Relaxed structures from a DFT study of an adlayer of RuCp on Al-terminated RuAl(100)

They can include metastable forms and reference structures, such as a clean host or a free molecule. Learned potentials proposed many of the starting structures, and made any amorphous part.

A slab (Al72C35H35Ru61), relaxed in rev-vdW-DF2 with the first 72 atoms held:
203
Lattice="12.6974 0 0 0 12.6974 0 0 0 27.5" pbc="T T F"
Al 0 0 6
Al 4.233 0 6
Al 8.465 0 6
Al 2.116 2.116 6
Al 6.349 2.116 6
Al 10.581 2.116 6
Al 0 4.233 6
Al 4.233 4.233 6
Al 8.465 4.233 6
Al 2.116 6.349 6
Al 6.349 6.349 6
Al 10.581 6.349 6
Al 0 8.465 6
Al 4.233 8.465 6
Al 8.465 8.465 6
Al 2.116 10.581 6
Al 6.349 10.581 6
Al 10.581 10.581 6
Ru 2.116 0 7.496
Ru 6.349 0 7.496
Ru 10.581 0 7.496
Ru 0 2.116 7.496
Ru 4.233 2.116 7.496
Ru 8.465 2.116 7.496
Ru 2.116 4.233 7.496
Ru 6.349 4.233 7.496
Ru 10.581 4.233 7.496
Ru 0 6.349 7.496
Ru 4.233 6.349 7.496
Ru 8.465 6.349 7.496
Ru 2.116 8.465 7.496
Ru 6.349 8.465 7.496
Ru 10.581 8.465 7.496
Ru 0 10.581 7.496
Ru 4.233 10.581 7.496
Ru 8.465 10.581 7.496
Al 0 0 8.993
Al 4.233 0 8.993
Al 8.465 0 8.993
Al 2.116 2.116 8.993
Al 6.349 2.116 8.993
Al 10.581 2.116 8.993
Al 0 4.233 8.993
Al 4.233 4.233 8.993
Al 8.465 4.233 8.993
Al 2.116 6.349 8.993
Al 6.349 6.349 8.993
Al 10.581 6.349 8.993
Al 0 8.465 8.993
Al 4.233 8.465 8.993
Al 8.465 8.465 8.993
Al 2.116 10.581 8.993
Al 6.349 10.581 8.993
Al 10.581 10.581 8.993
Ru 2.116 0 10.489
Ru 6.349 0 10.489
Ru 10.581 0 10.489
Ru 0 2.116 10.489
Ru 4.233 2.116 10.489
Ru 8.465 2.116 10.489
Ru 2.116 4.233 10.489
Ru 6.349 4.233 10.489
Ru 10.581 4.233 10.489
Ru 0 6.349 10.489
Ru 4.233 6.349 10.489
Ru 8.465 6.349 10.489
Ru 2.116 8.465 10.489
Ru 6.349 8.465 10.489
Ru 10.581 8.465 10.489
Ru 0 10.581 10.489
Ru 4.233 10.581 10.489
Ru 8.465 10.581 10.489
Al 0.014 0.002 11.989
Al 4.202 0.004 11.966
Al 8.449 0.011 11.984
Al 2.123 2.101 11.984
Al 6.341 2.103 11.975
Al 10.598 2.102 11.98
Al 0.01 4.22 11.974
Al 4.23 4.204 11.967
Al 8.469 4.231 11.952
Al 2.1 6.353 11.978
Al 6.332 6.357 11.964
Al 10.584 6.355 11.954
Al 0.006 8.464 11.971
Al 4.232 8.459 11.972
Al 8.457 8.486 11.968
Al 2.117 10.613 11.97
Al 6.37 10.581 11.972
Al 10.603 10.583 11.965
Ru 8.45 6.37 13.388
Ru 2.113 8.495 13.44
Ru 6.306 12.692 13.449
Ru 0.046 2.085 13.502
Ru 4.208 2.052 13.516
Ru 2.12 4.233 13.509
Ru 6.361 4.201 13.475
Ru 10.584 4.238 13.469
Ru 4.25 6.313 13.519
Ru 6.315 8.501 13.532
Ru 10.611 8.471 13.488
Ru 0.041 10.604 13.473
Ru 4.226 10.605 13.489
Ru 8.522 10.562 13.54
Ru 10.563 12.676 13.514
Ru 2.119 0.015 13.585
Ru 8.476 2.176 13.555
Ru 12.629 6.331 13.56
Al 8.389 0.033 14.82
Al 10.637 2.089 14.843
Al 4.23 4.117 14.792
Al 6.393 6.346 14.849
Al 2.083 6.411 14.791
Al 6.354 2.043 14.924
Al 0.026 4.18 14.867
Al 8.47 4.358 14.895
Al 10.451 6.37 14.912
Al 8.473 8.412 14.868
Al 0.051 8.477 14.909
Al 4.164 8.47 14.859
Al 6.354 10.639 14.856
Al 10.721 10.581 14.883
Al 2.156 10.588 14.988
Al 12.624 0.014 15.064
Al 2.121 2.167 15.135
Al 4.201 12.668 15.104
Ru 8.352 6.426 16.411
Ru 2.16 8.347 16.445
Ru 12.524 2.278 16.515
Ru 0.098 10.441 16.509
Ru 6.436 12.593 16.464
Ru 4.422 2.099 16.586
H 4.495 5.117 16.629
Ru 1.96 0.083 16.667
H 9.885 10.045 16.8
H 2.393 5.382 16.86
H 9.398 12.161 16.923
H 9.606 3.024 16.986
H 6.806 3.842 16.956
H 11.371 5.048 17.001
H 7.793 9.947 16.98
C 4.589 4.158 17.144
H 4.698 6.909 17.105
H 11.353 7.922 17.101
C 2.494 6.369 17.316
C 8.392 12.098 17.343
C 10.61 2.977 17.414
C 5.865 3.523 17.397
C 11.556 4.064 17.433
C 10.791 10.068 17.425
C 7.553 10.923 17.399
C 3.706 7.143 17.485
H 3.588 10.527 17.644
C 11.485 8.823 17.701
H 6.544 8.259 18.022
C 2.928 11.296 18.022
C 3.635 3.586 18.058
H 2.581 3.822 18.133
C 1.475 6.993 18.102
C 7.305 7.491 18.139
C 7.802 0.392 18.187
H 0.452 6.643 18.195
C 1.497 11.182 18.184
C 11.116 1.951 18.273
C 12.618 3.711 18.324
H 6.085 5.63 18.335
C 7.062 6.094 18.281
C 8.708 7.71 18.273
H 9.195 8.675 18.32
H 0.953 10.212 18.262
C 6.469 11.196 18.29
H 8.228 1.371 18.388
C 3.425 8.199 18.397
H 4.326 0.24 18.489
H 10.624 1.01 18.5
C 5.702 2.689 18.537
C 8.318 5.44 18.472
C 9.335 6.442 18.47
C 3.31 12.583 18.465
H 0.738 4.359 18.625
H 5.692 10.498 18.589
H 8.471 4.38 18.662
H 10.39 6.278 18.663
C 10.802 10.812 18.659
C 1.021 12.428 18.699
C 2.132 0.604 18.841
C 12.34 2.416 18.833
C 2.06 8.115 18.763
H 4.15 8.902 18.794
H 10.35 11.784 18.823
C 6.624 12.522 18.766
C 4.353 2.709 18.924
H 12.683 12.615 18.944
H 6.5 2.19 19.064
C 11.775 8.798 19.099
H 2.095 1.622 19.201
H 5.99 0.288 19.515
H 1.561 8.765 19.473
H 0.213 1.907 19.598
H 12.201 7.963 19.65
C 11.385 10.018 19.662
H 3.942 2.155 19.762
H 11.526 10.319 20.7

A slab (Al72C35H35Ru61), relaxed in rev-vdW-DF2 with the first 72 atoms held:
203
Lattice="12.6974 0 0 0 12.6974 0 0 0 27.5" pbc="T T F"
Al 0 0 6
Al 4.233 0 6
Al 8.465 0 6
Al 2.116 2.116 6
Al 6.349 2.116 6
Al 10.581 2.116 6
Al 0 4.233 6
Al 4.233 4.233 6
Al 8.465 4.233 6
Al 2.116 6.349 6
Al 6.349 6.349 6
Al 10.581 6.349 6
Al 0 8.465 6
Al 4.233 8.465 6
Al 8.465 8.465 6
Al 2.116 10.581 6
Al 6.349 10.581 6
Al 10.581 10.581 6
Ru 2.116 0 7.496
Ru 6.349 0 7.496
Ru 10.581 0 7.496
Ru 0 2.116 7.496
Ru 4.233 2.116 7.496
Ru 8.465 2.116 7.496
Ru 2.116 4.233 7.496
Ru 6.349 4.233 7.496
Ru 10.581 4.233 7.496
Ru 0 6.349 7.496
Ru 4.233 6.349 7.496
Ru 8.465 6.349 7.496
Ru 2.116 8.465 7.496
Ru 6.349 8.465 7.496
Ru 10.581 8.465 7.496
Ru 0 10.581 7.496
Ru 4.233 10.581 7.496
Ru 8.465 10.581 7.496
Al 0 0 8.993
Al 4.233 0 8.993
Al 8.465 0 8.993
Al 2.116 2.116 8.993
Al 6.349 2.116 8.993
Al 10.581 2.116 8.993
Al 0 4.233 8.993
Al 4.233 4.233 8.993
Al 8.465 4.233 8.993
Al 2.116 6.349 8.993
Al 6.349 6.349 8.993
Al 10.581 6.349 8.993
Al 0 8.465 8.993
Al 4.233 8.465 8.993
Al 8.465 8.465 8.993
Al 2.116 10.581 8.993
Al 6.349 10.581 8.993
Al 10.581 10.581 8.993
Ru 2.116 0 10.489
Ru 6.349 0 10.489
Ru 10.581 0 10.489
Ru 0 2.116 10.489
Ru 4.233 2.116 10.489
Ru 8.465 2.116 10.489
Ru 2.116 4.233 10.489
Ru 6.349 4.233 10.489
Ru 10.581 4.233 10.489
Ru 0 6.349 10.489
Ru 4.233 6.349 10.489
Ru 8.465 6.349 10.489
Ru 2.116 8.465 10.489
Ru 6.349 8.465 10.489
Ru 10.581 8.465 10.489
Ru 0 10.581 10.489
Ru 4.233 10.581 10.489
Ru 8.465 10.581 10.489
Al 6.347 6.34 11.933
Al 12.692 12.681 11.945
Al 4.225 -0.001 11.983
Al 2.116 2.105 11.956
Al 6.348 2.126 11.988
Al 10.578 2.114 11.957
Al 0.031 4.244 11.991
Al 4.25 4.234 11.958
Al 8.463 4.238 11.972
Al 2.102 6.343 12.005
Al 10.595 6.36 11.988
Al 4.224 8.452 11.959
Al 8.48 8.494 11.952
Al 12.695 8.463 12.002
Al 2.088 10.587 11.979
Al 6.368 10.609 11.986
Al 10.573 10.568 11.969
Al 8.445 12.675 11.999
Ru -0.001 2.071 13.437
Ru 8.425 6.415 13.433
Ru 6.378 8.439 13.438
Ru 2.053 0.004 13.461
Ru 8.498 2.115 13.544
Ru 4.201 2.159 13.539
Ru 2.182 4.185 13.5
Ru 10.591 4.244 13.461
Ru 6.364 4.28 13.468
Ru 4.282 6.333 13.455
Ru 2.118 8.481 13.498
Ru 10.559 8.465 13.505
Ru 4.209 10.529 13.521
Ru 12.639 10.617 13.518
Ru 10.585 12.672 13.46
Ru 6.329 0.045 13.551
Ru 8.507 10.54 13.572
Ru 12.689 6.346 13.662
Al 10.65 2.098 14.834
Al 6.342 2.252 14.842
Al 0.056 4.143 14.837
Al 2.219 6.304 14.847
Al 6.289 10.549 14.79
Al 4.102 12.683 14.772
Al 8.489 0.015 14.909
Al 8.48 4.308 14.855
Al 10.478 6.334 14.938
Al 4.273 8.38 14.871
Al 0.003 8.51 14.897
Al 2.122 10.64 14.932
Al 2.06 2.072 14.96
Al 4.334 4.276 15.012
Al 6.383 6.394 15.059
Al 8.454 8.418 15.082
Al 10.59 10.598 15.073
Al 12.645 12.686 15.064
Ru 12.616 2.171 16.44
Ru 8.135 10.688 16.378
Ru 2.053 0.027 16.532
Ru 8.52 6.297 16.46
Ru 4.221 6.373 16.479
Ru 0.091 10.481 16.48
Ru 6.553 4.263 16.568
H 5.067 12.426 16.644
H 10.041 3.653 16.941
H 6.015 1.381 17.129
H 8.583 2.087 17.051
H 3.943 2.188 17.069
H 2.385 8.646 17.128
H 12.242 5.074 17.194
H 10.501 8.791 17.226
H 5.324 10.309 17.248
C 4.116 12.636 17.151
H 1.325 6.158 17.337
C 10.946 3.26 17.396
C 3.607 1.247 17.493
C 6.416 2.294 17.546
C 7.802 2.66 17.543
C 12.143 4.042 17.523
C 2.325 6.457 17.646
C 2.888 7.784 17.564
C 6.324 10.443 17.644
C 11.31 9.364 17.66
H 9.173 7.732 17.795
H 7.012 8.325 17.795
H 0.201 7.812 17.937
H 10.441 11.428 17.909
C 12.59 8.847 18.019
C 7.216 9.379 17.966
H 3.556 10.603 17.977
C 3.401 11.675 17.953
C 6.944 11.672 18.042
C 11.121 2.046 18.139
C 11.268 10.747 18.05
H 6.505 12.657 18.052
H 10.383 1.258 18.273
C 0.363 3.308 18.33
C 7.945 3.834 18.339
C 4.131 7.781 18.273
C 5.71 3.244 18.356
C 3.255 5.639 18.359
H 11.323 6.283 18.446
C 2.659 1.077 18.538
C 9.157 6.865 18.499
H 4.772 8.634 18.468
C 8.386 9.952 18.547
H 4.668 3.206 18.642
H 8.868 4.355 18.583
H 3.123 4.593 18.61
C 0.65 9.902 18.604
C 12.519 11.068 18.628
C 8.215 11.365 18.591
C 12.428 2.075 18.698
H 1.333 3.667 18.654
C 4.361 6.463 18.741
C 6.665 4.18 18.845
C 2.538 12.397 18.824
C 10.382 6.285 18.983
H 9.215 9.399 18.97
H 1.653 9.803 19.009
H 0.071 12.044 19.016
H 8.886 12.087 19.05
H 2.163 1.875 19.07
H 5.207 6.162 19.34
H 0.146 1.317 19.352
H 6.508 4.98 19.551
C 8.216 6.802 19.6
H 7.212 7.22 19.605
H 1.942 11.968 19.62
C 10.162 5.786 20.258
C 8.818 6.112 20.639
H 10.887 5.256 20.874
H 8.353 5.861 21.592

A slab (Al72C35H35Ru61), relaxed in rev-vdW-DF2 with the first 72 atoms held:
203
Lattice="12.6974 0 0 0 12.6974 0 0 0 27.5" pbc="T T F"
Al 0 0 6
Al 4.233 0 6
Al 8.465 0 6
Al 2.116 2.116 6
Al 6.349 2.116 6
Al 10.581 2.116 6
Al 0 4.233 6
Al 4.233 4.233 6
Al 8.465 4.233 6
Al 2.116 6.349 6
Al 6.349 6.349 6
Al 10.581 6.349 6
Al 0 8.465 6
Al 4.233 8.465 6
Al 8.465 8.465 6
Al 2.116 10.581 6
Al 6.349 10.581 6
Al 10.581 10.581 6
Ru 2.116 0 7.496
Ru 6.349 0 7.496
Ru 10.581 0 7.496
Ru 0 2.116 7.496
Ru 4.233 2.116 7.496
Ru 8.465 2.116 7.496
Ru 2.116 4.233 7.496
Ru 6.349 4.233 7.496
Ru 10.581 4.233 7.496
Ru 0 6.349 7.496
Ru 4.233 6.349 7.496
Ru 8.465 6.349 7.496
Ru 2.116 8.465 7.496
Ru 6.349 8.465 7.496
Ru 10.581 8.465 7.496
Ru 0 10.581 7.496
Ru 4.233 10.581 7.496
Ru 8.465 10.581 7.496
Al 0 0 8.993
Al 4.233 0 8.993
Al 8.465 0 8.993
Al 2.116 2.116 8.993
Al 6.349 2.116 8.993
Al 10.581 2.116 8.993
Al 0 4.233 8.993
Al 4.233 4.233 8.993
Al 8.465 4.233 8.993
Al 2.116 6.349 8.993
Al 6.349 6.349 8.993
Al 10.581 6.349 8.993
Al 0 8.465 8.993
Al 4.233 8.465 8.993
Al 8.465 8.465 8.993
Al 2.116 10.581 8.993
Al 6.349 10.581 8.993
Al 10.581 10.581 8.993
Ru 2.116 0 10.489
Ru 6.349 0 10.489
Ru 10.581 0 10.489
Ru 0 2.116 10.489
Ru 4.233 2.116 10.489
Ru 8.465 2.116 10.489
Ru 2.116 4.233 10.489
Ru 6.349 4.233 10.489
Ru 10.581 4.233 10.489
Ru 0 6.349 10.489
Ru 4.233 6.349 10.489
Ru 8.465 6.349 10.489
Ru 2.116 8.465 10.489
Ru 6.349 8.465 10.489
Ru 10.581 8.465 10.489
Ru 0 10.581 10.489
Ru 4.233 10.581 10.489
Ru 8.465 10.581 10.489
Al 0.015 0.002 11.989
Al 4.203 0.004 11.966
Al 8.45 0.011 11.984
Al 2.124 2.102 11.984
Al 6.341 2.104 11.975
Al 10.598 2.102 11.98
Al 0.011 4.221 11.974
Al 4.231 4.204 11.967
Al 8.469 4.231 11.952
Al 2.1 6.353 11.979
Al 6.333 6.358 11.965
Al 10.584 6.356 11.955
Al 0.007 8.464 11.971
Al 4.233 8.459 11.972
Al 8.457 8.486 11.969
Al 2.118 10.614 11.971
Al 6.37 10.581 11.972
Al 10.603 10.583 11.964
Ru 8.451 6.371 13.388
Ru 2.114 8.496 13.441
Ru 6.307 12.693 13.449
Ru 0.046 2.086 13.501
Ru 4.209 2.053 13.515
Ru 2.12 4.234 13.509
Ru 6.362 4.202 13.475
Ru 10.584 4.239 13.469
Ru 4.25 6.314 13.519
Ru 6.316 8.502 13.532
Ru 10.612 8.472 13.489
Ru 0.042 10.605 13.473
Ru 4.227 10.606 13.49
Ru 8.523 10.563 13.54
Ru 10.564 12.677 13.513
Ru 2.12 0.017 13.585
Ru 8.477 2.177 13.555
Ru 12.63 6.332 13.56
Al 8.39 0.034 14.819
Al 10.637 2.089 14.842
Al 4.231 4.118 14.792
Al 6.394 6.347 14.85
Al 2.084 6.412 14.793
Al 6.356 2.044 14.924
Al 0.027 4.182 14.867
Al 8.473 4.359 14.896
Al 10.452 6.372 14.911
Al 8.474 8.413 14.869
Al 0.052 8.479 14.91
Al 4.165 8.47 14.859
Al 6.355 10.64 14.857
Al 10.723 10.581 14.884
Al 2.157 10.59 14.988
Al 12.626 0.015 15.064
Al 2.122 2.169 15.135
Al 4.203 12.67 15.105
Ru 8.354 6.429 16.412
Ru 2.163 8.35 16.445
Ru 12.525 2.278 16.513
Ru 0.1 10.444 16.511
Ru 6.44 12.596 16.464
Ru 4.425 2.103 16.586
H 4.487 5.12 16.628
Ru 1.963 0.086 16.668
H 9.89 10.048 16.808
H 6.804 3.854 16.946
H 2.392 5.386 16.868
H 9.403 12.161 16.922
H 9.597 2.975 16.998
H 11.325 5.03 16.987
H 7.794 9.949 16.983
C 4.586 4.162 17.143
H 4.701 6.91 17.105
H 11.362 7.927 17.11
C 2.496 6.373 17.321
C 8.397 12.1 17.341
C 10.605 2.95 17.42
C 5.866 3.531 17.391
C 11.532 4.054 17.425
C 10.794 10.071 17.435
C 7.556 10.926 17.401
C 3.71 7.145 17.486
H 3.586 10.525 17.641
C 11.491 8.828 17.711
H 6.548 8.259 18.027
C 2.93 11.297 18.02
C 3.638 3.586 18.061
H 2.584 3.819 18.142
C 1.479 7.002 18.107
C 7.31 7.492 18.142
C 7.81 0.396 18.186
H 0.455 6.655 18.201
C 1.498 11.188 18.186
C 11.135 1.938 18.281
C 12.607 3.724 18.31
H 6.093 5.63 18.338
C 7.068 6.094 18.284
C 8.713 7.712 18.274
H 9.199 8.677 18.321
H 0.95 10.219 18.265
C 6.474 11.202 18.293
H 8.24 1.374 18.386
C 3.432 8.204 18.396
H 4.335 0.236 18.484
H 10.663 0.99 18.517
C 5.711 2.695 18.53
C 8.325 5.441 18.472
C 9.341 6.445 18.468
C 3.317 12.582 18.462
H 0.719 4.388 18.598
H 5.696 10.507 18.594
H 8.481 4.382 18.661
H 10.397 6.282 18.66
C 10.801 10.814 18.67
C 1.028 12.434 18.702
C 2.143 0.607 18.841
C 12.356 2.428 18.829
C 2.067 8.124 18.765
H 4.16 8.907 18.79
H 10.341 11.783 18.835
C 6.631 12.53 18.767
C 4.363 2.71 18.922
H 12.692 12.624 18.951
H 6.513 2.199 19.053
C 11.782 8.804 19.109
H 2.111 1.624 19.202
H 5.999 0.298 19.515
H 1.571 8.777 19.474
H 0.244 1.935 19.593
H 12.212 7.971 19.659
C 11.387 10.023 19.672
H 3.958 2.154 19.762
H 11.527 10.322 20.71

A slab (Al72C35H35Ru61), relaxed in rev-vdW-DF2 with the first 72 atoms held:
203
Lattice="12.6974 0 0 0 12.6974 0 0 0 27.5" pbc="T T F"
Al 0 0 6
Al 4.233 0 6
Al 8.465 0 6
Al 2.116 2.116 6
Al 6.349 2.116 6
Al 10.581 2.116 6
Al 0 4.233 6
Al 4.233 4.233 6
Al 8.465 4.233 6
Al 2.116 6.349 6
Al 6.349 6.349 6
Al 10.581 6.349 6
Al 0 8.465 6
Al 4.233 8.465 6
Al 8.465 8.465 6
Al 2.116 10.581 6
Al 6.349 10.581 6
Al 10.581 10.581 6
Ru 2.116 0 7.496
Ru 6.349 0 7.496
Ru 10.581 0 7.496
Ru 0 2.116 7.496
Ru 4.233 2.116 7.496
Ru 8.465 2.116 7.496
Ru 2.116 4.233 7.496
Ru 6.349 4.233 7.496
Ru 10.581 4.233 7.496
Ru 0 6.349 7.496
Ru 4.233 6.349 7.496
Ru 8.465 6.349 7.496
Ru 2.116 8.465 7.496
Ru 6.349 8.465 7.496
Ru 10.581 8.465 7.496
Ru 0 10.581 7.496
Ru 4.233 10.581 7.496
Ru 8.465 10.581 7.496
Al 0 0 8.993
Al 4.233 0 8.993
Al 8.465 0 8.993
Al 2.116 2.116 8.993
Al 6.349 2.116 8.993
Al 10.581 2.116 8.993
Al 0 4.233 8.993
Al 4.233 4.233 8.993
Al 8.465 4.233 8.993
Al 2.116 6.349 8.993
Al 6.349 6.349 8.993
Al 10.581 6.349 8.993
Al 0 8.465 8.993
Al 4.233 8.465 8.993
Al 8.465 8.465 8.993
Al 2.116 10.581 8.993
Al 6.349 10.581 8.993
Al 10.581 10.581 8.993
Ru 2.116 0 10.489
Ru 6.349 0 10.489
Ru 10.581 0 10.489
Ru 0 2.116 10.489
Ru 4.233 2.116 10.489
Ru 8.465 2.116 10.489
Ru 2.116 4.233 10.489
Ru 6.349 4.233 10.489
Ru 10.581 4.233 10.489
Ru 0 6.349 10.489
Ru 4.233 6.349 10.489
Ru 8.465 6.349 10.489
Ru 2.116 8.465 10.489
Ru 6.349 8.465 10.489
Ru 10.581 8.465 10.489
Ru 0 10.581 10.489
Ru 4.233 10.581 10.489
Ru 8.465 10.581 10.489
Al 6.327 2.104 11.952
Al 10.576 2.135 11.962
Al 2.098 2.161 11.985
Al 0.014 4.238 11.997
Al 8.484 4.239 11.955
Al 4.196 4.255 11.993
Al 2.122 6.34 11.999
Al 6.351 6.343 11.973
Al 10.602 6.34 11.964
Al 0.011 8.453 11.967
Al 4.221 8.482 11.967
Al 8.461 8.456 11.976
Al 2.135 10.575 11.969
Al 6.353 10.57 11.972
Al 10.586 10.584 11.979
Al 4.228 12.693 11.961
Al 8.465 12.675 11.969
Al 12.69 12.693 11.968
Ru 8.49 6.332 13.442
Ru 0.036 10.566 13.448
Ru 6.326 12.677 13.426
Ru 2.135 0.01 13.477
Ru 10.555 0.045 13.534
Ru 4.196 2.118 13.495
Ru 8.45 2.135 13.464
Ru 12.656 2.102 13.504
Ru 6.374 4.177 13.493
Ru 10.604 4.265 13.483
Ru 0.011 6.358 13.548
Ru 4.249 6.426 13.533
Ru 10.62 8.413 13.501
Ru 2.109 8.467 13.482
Ru 6.314 8.476 13.521
Ru 8.477 10.518 13.538
Ru 4.239 10.581 13.495
Ru 2.061 4.291 13.668
Al 6.329 2.021 14.838
Al 4.341 4.313 14.792
Al 6.429 6.306 14.82
Al 10.652 10.557 14.784
Al 0.013 12.621 14.84
Al 8.376 12.668 14.795
Al 2.023 2.024 14.853
Al 10.532 2.224 14.875
Al 8.456 4.27 14.939
Al 8.492 8.373 14.868
Al 0.024 8.486 14.947
Al 4.268 12.673 14.935
Al 10.546 6.321 15.02
Al 4.128 8.523 14.998
Al 2.144 10.648 14.961
Al 6.376 10.634 14.957
Al 12.619 4.235 15.066
Al 2.15 6.452 15.079
Ru 2.526 3.903 16.33
Ru 12.604 10.599 16.447
Ru 6.424 0.046 16.476
Ru 10.47 4.207 16.529
Ru 8.358 6.375 16.485
Ru 4.293 10.616 16.457
Ru 1.994 8.686 16.585
H 9.322 0.658 16.777
H 9.621 10.915 16.793
H 11.177 0.476 16.955
H 5.37 6.746 17.023
H 3.849 1.361 17.122
H 7.7 2.752 17.088
H 5.392 3.572 17.088
H 6.87 8.977 17.055
C 10.614 11.001 17.245
C 8.357 0.61 17.276
H 12.577 2.273 17.396
C 6.387 6.814 17.421
C 11.395 12.206 17.395
C 7.484 1.747 17.455
C 3.553 2.334 17.51
C 4.375 3.514 17.477
H 2.036 6.246 17.517
H 12.246 7.195 17.512
C 7.184 8.017 17.465
C 11.849 2.971 17.797
H 0.298 4.911 17.885
H 2.047 11.843 17.963
C 12.079 4.362 18.054
C 11.236 9.998 18.064
C 2.856 11.146 18.134
C 7.904 12.258 18.148
C 2.374 2.644 18.248
C 10.525 2.661 18.234
C 3.688 4.538 18.191
C 7.046 5.83 18.232
C 1.677 7.005 18.218
H 10.914 8.967 18.15
H 10.077 1.68 18.295
C 0.277 7.341 18.309
C 8.306 7.771 18.313
C 2.691 9.699 18.329
H 8.37 11.293 18.316
C 12.437 11.948 18.331
C 6.519 1.384 18.443
H 4.052 5.545 18.365
C 4.095 9.256 18.382
C 4.173 11.549 18.445
H 1.585 1.945 18.503
H 6.681 4.83 18.452
H 4.411 8.224 18.496
C 10.887 4.907 18.603
H 9.055 8.501 18.604
C 4.967 10.358 18.558
H 4.465 12.575 18.607
C 9.92 3.855 18.701
C 2.452 4.005 18.658
C 12.347 10.594 18.735
H 0.444 12.687 18.703
H 5.738 2.022 18.846
C 8.217 6.432 18.781
H 6.023 10.279 18.793
C 6.789 0.061 18.86
H 10.788 5.937 18.918
H 8.916 3.913 19.109
H 1.994 9.319 19.09
H 1.738 4.541 19.273
H 0.29 10.089 19.448
H 8.879 5.979 19.506
C 2.203 7.089 19.556
C 12.688 7.653 19.64
H 6.25 12.223 19.633
H 3.228 6.896 19.866
H 11.719 7.944 20.048
C 1.182 7.503 20.406
H 1.273 7.672 21.479
